Relaxed structures: LiBiOSe

Biaxial strain was applied to LiBiOSe in the (001) plane. Positive strain is tensile. Indices refer to the conventional cell of the ordered crystal (P4/nmm). The atoms and the rest of the lattice relaxed, so that the only stress is the imposed one.

LiBiOSe (P4/nmm), relaxed in r2SCAN (our DFT code):
{"group": "P4/nmm", "origin": 2, "cell": {"a": 3.974, "c": 9.003}, "sites": [["Bi", "2c", 0.25, 0.25, 0.6363], ["Li", "2a", 0.25, 0.75, 0], ["O", "2b", 0.25, 0.75, 0.5], ["Se", "2c", 0.25, 0.25, 0.1747]]}

LiBiOSe (P4/nmm), relaxed in AM05+SOC (VASP):
{"group": "P4/nmm", "origin": 2, "cell": {"a": 3.964, "c": 8.948}, "sites": [["Bi", "2c", 0.25, 0.25, 0.6382], ["Li", "2a", 0.25, 0.75, 0], ["O", "2b", 0.25, 0.75, 0.5], ["Se", "2c", 0.25, 0.25, 0.1771]]}

LiBiOSe (P4/nmm), relaxed in MS1 (VASP):
{"group": "P4/nmm", "origin": 2, "cell": {"a": 3.975, "c": 8.984}, "sites": [["Bi", "2c", 0.25, 0.25, 0.6382], ["Li", "2a", 0.25, 0.75, 0], ["O", "2b", 0.25, 0.75, 0.5], ["Se", "2c", 0.25, 0.25, 0.1733]]}

LiBiOSe (P4/nmm), -0.75% biaxial strain in the (001) plane, relaxed in r2SCAN (our DFT code):
{"group": "P4/nmm", "origin": 2, "cell": {"a": 3.944, "c": 9.061}, "sites": [["Bi", "2c", 0.25, 0.25, 0.6367], ["Li", "2a", 0.25, 0.75, 0], ["O", "2b", 0.25, 0.75, 0.5], ["Se", "2c", 0.25, 0.25, 0.1746]]}

LiBiOSe (P4/nmm), -0.75% biaxial strain in the (001) plane, relaxed in PBEsol (our DFT code):
{"group": "P4/nmm", "origin": 2, "cell": {"a": 3.924, "c": 8.967}, "sites": [["Bi", "2c", 0.25, 0.25, 0.639], ["Li", "2a", 0.25, 0.75, 0], ["O", "2b", 0.25, 0.75, 0.5], ["Se", "2c", 0.25, 0.25, 0.1763]]}

LiBiOSe (P4/nmm), -0.75% biaxial strain in the (001) plane, relaxed in AM05+SOC (VASP):
{"group": "P4/nmm", "origin": 2, "cell": {"a": 3.935, "c": 9.01}, "sites": [["Bi", "2c", 0.25, 0.25, 0.6386], ["Li", "2a", 0.25, 0.75, 0], ["O", "2b", 0.25, 0.75, 0.5], ["Se", "2c", 0.25, 0.25, 0.1769]]}

LiBiOSe (P4/nmm), -0.75% biaxial strain in the (001) plane, relaxed in r2SCAN+D3(BJ) (our DFT code):
{"group": "P4/nmm", "origin": 2, "cell": {"a": 3.923, "c": 8.971}, "sites": [["Bi", "2c", 0.25, 0.25, 0.6383], ["Li", "2a", 0.25, 0.75, 0], ["O", "2b", 0.25, 0.75, 0.5], ["Se", "2c", 0.25, 0.25, 0.1742]]}

LiBiOSe (P4/nmm), -0.75% biaxial strain in the (001) plane, relaxed in MS1 (VASP):
{"group": "P4/nmm", "origin": 2, "cell": {"a": 3.946, "c": 9.049}, "sites": [["Bi", "2c", 0.25, 0.25, 0.6385], ["Li", "2a", 0.25, 0.75, 0], ["O", "2b", 0.25, 0.75, 0.5], ["Se", "2c", 0.25, 0.25, 0.1733]]}

LiBiOSe (P4/nmm), -1.5% biaxial strain in the (001) plane, relaxed in r2SCAN (our DFT code):
{"group": "P4/nmm", "origin": 2, "cell": {"a": 3.914, "c": 9.119}, "sites": [["Bi", "2c", 0.25, 0.25, 0.6371], ["Li", "2a", 0.25, 0.75, 0], ["O", "2b", 0.25, 0.75, 0.5], ["Se", "2c", 0.25, 0.25, 0.1744]]}

LiBiOSe (P4/nmm), -1.5% biaxial strain in the (001) plane, relaxed in PBEsol (our DFT code):
{"group": "P4/nmm", "origin": 2, "cell": {"a": 3.895, "c": 9.03}, "sites": [["Bi", "2c", 0.25, 0.25, 0.6393], ["Li", "2a", 0.25, 0.75, 0], ["O", "2b", 0.25, 0.75, 0.5], ["Se", "2c", 0.25, 0.25, 0.1761]]}

LiBiOSe (P4/nmm), -1.5% biaxial strain in the (001) plane, relaxed in AM05+SOC (VASP):
{"group": "P4/nmm", "origin": 2, "cell": {"a": 3.905, "c": 9.073}, "sites": [["Bi", "2c", 0.25, 0.25, 0.6389], ["Li", "2a", 0.25, 0.75, 0], ["O", "2b", 0.25, 0.75, 0.5], ["Se", "2c", 0.25, 0.25, 0.1767]]}

LiBiOSe (P4/nmm), -1.5% biaxial strain in the (001) plane, relaxed in r2SCAN+D3(BJ) (our DFT code):
{"group": "P4/nmm", "origin": 2, "cell": {"a": 3.894, "c": 9.032}, "sites": [["Bi", "2c", 0.25, 0.25, 0.6386], ["Li", "2a", 0.25, 0.75, 0], ["O", "2b", 0.25, 0.75, 0.5], ["Se", "2c", 0.25, 0.25, 0.174]]}

LiBiOSe (P4/nmm), -1.5% biaxial strain in the (001) plane, relaxed in MS1 (VASP):
{"group": "P4/nmm", "origin": 2, "cell": {"a": 3.916, "c": 9.109}, "sites": [["Bi", "2c", 0.25, 0.25, 0.6388], ["Li", "2a", 0.25, 0.75, 0], ["O", "2b", 0.25, 0.75, 0.5], ["Se", "2c", 0.25, 0.25, 0.1731]]}

LiBiOSe (P4/nmm), -2.25% biaxial strain in the (001) plane, relaxed in r2SCAN (our DFT code):
{"group": "P4/nmm", "origin": 2, "cell": {"a": 3.884, "c": 9.178}, "sites": [["Bi", "2c", 0.25, 0.25, 0.6375], ["Li", "2a", 0.25, 0.75, 0], ["O", "2b", 0.25, 0.75, 0.5], ["Se", "2c", 0.25, 0.25, 0.1741]]}

LiBiOSe (P4/nmm), -2.25% biaxial strain in the (001) plane, relaxed in PBEsol (our DFT code):
{"group": "P4/nmm", "origin": 2, "cell": {"a": 3.865, "c": 9.094}, "sites": [["Bi", "2c", 0.25, 0.25, 0.6396], ["Li", "2a", 0.25, 0.75, 0], ["O", "2b", 0.25, 0.75, 0.5], ["Se", "2c", 0.25, 0.25, 0.1758]]}

LiBiOSe (P4/nmm), -2.25% biaxial strain in the (001) plane, relaxed in AM05+SOC (VASP):
{"group": "P4/nmm", "origin": 2, "cell": {"a": 3.875, "c": 9.135}, "sites": [["Bi", "2c", 0.25, 0.25, 0.6393], ["Li", "2a", 0.25, 0.75, 0], ["O", "2b", 0.25, 0.75, 0.5], ["Se", "2c", 0.25, 0.25, 0.1764]]}

LiBiOSe (P4/nmm), -2.25% biaxial strain in the (001) plane, relaxed in r2SCAN+D3(BJ) (our DFT code):
{"group": "P4/nmm", "origin": 2, "cell": {"a": 3.864, "c": 9.093}, "sites": [["Bi", "2c", 0.25, 0.25, 0.6389], ["Li", "2a", 0.25, 0.75, 0], ["O", "2b", 0.25, 0.75, 0.5], ["Se", "2c", 0.25, 0.25, 0.1738]]}

LiBiOSe (P4/nmm), -2.25% biaxial strain in the (001) plane, relaxed in MS1 (VASP):
{"group": "P4/nmm", "origin": 2, "cell": {"a": 3.886, "c": 9.167}, "sites": [["Bi", "2c", 0.25, 0.25, 0.6391], ["Li", "2a", 0.25, 0.75, 0], ["O", "2b", 0.25, 0.75, 0.5], ["Se", "2c", 0.25, 0.25, 0.173]]}

LiBiOSe (P4/nmm), -2.25% biaxial strain in the (001) plane, other dimensions held, relaxed in r2SCAN (our DFT code):
{"group": "P4/nmm", "origin": 2, "cell": {"a": 3.884, "c": 9.002}, "sites": [["Bi", "2c", 0.25, 0.25, 0.6392], ["Li", "2a", 0.25, 0.75, 0], ["O", "2b", 0.25, 0.75, 0.5], ["Se", "2c", 0.25, 0.25, 0.1738]]}

LiBiOSe (P4/nmm), -2.25% biaxial strain in the (001) plane, other dimensions held, relaxed in PBEsol (our DFT code):
{"group": "P4/nmm", "origin": 2, "cell": {"a": 3.865, "c": 8.9}, "sites": [["Bi", "2c", 0.25, 0.25, 0.6415], ["Li", "2a", 0.25, 0.75, 0], ["O", "2b", 0.25, 0.75, 0.5], ["Se", "2c", 0.25, 0.25, 0.1754]]}

LiBiOSe (P4/nmm), -2.25% biaxial strain in the (001) plane, other dimensions held, relaxed in AM05+SOC (VASP):
{"group": "P4/nmm", "origin": 2, "cell": {"a": 3.875, "c": 8.946}, "sites": [["Bi", "2c", 0.25, 0.25, 0.6412], ["Li", "2a", 0.25, 0.75, 0], ["O", "2b", 0.25, 0.75, 0.5], ["Se", "2c", 0.25, 0.25, 0.1761]]}

LiBiOSe (P4/nmm), -2.25% biaxial strain in the (001) plane, other dimensions held, relaxed in r2SCAN+D3(BJ) (our DFT code):
{"group": "P4/nmm", "origin": 2, "cell": {"a": 3.864, "c": 8.912}, "sites": [["Bi", "2c", 0.25, 0.25, 0.6407], ["Li", "2a", 0.25, 0.75, 0], ["O", "2b", 0.25, 0.75, 0.5], ["Se", "2c", 0.25, 0.25, 0.1734]]}

LiBiOSe (P4/nmm), -2.25% biaxial strain in the (001) plane, other dimensions held, relaxed in MS1 (VASP):
{"group": "P4/nmm", "origin": 2, "cell": {"a": 3.886, "c": 8.983}, "sites": [["Bi", "2c", 0.25, 0.25, 0.641], ["Li", "2a", 0.25, 0.75, 0], ["O", "2b", 0.25, 0.75, 0.5], ["Se", "2c", 0.25, 0.25, 0.1726]]}
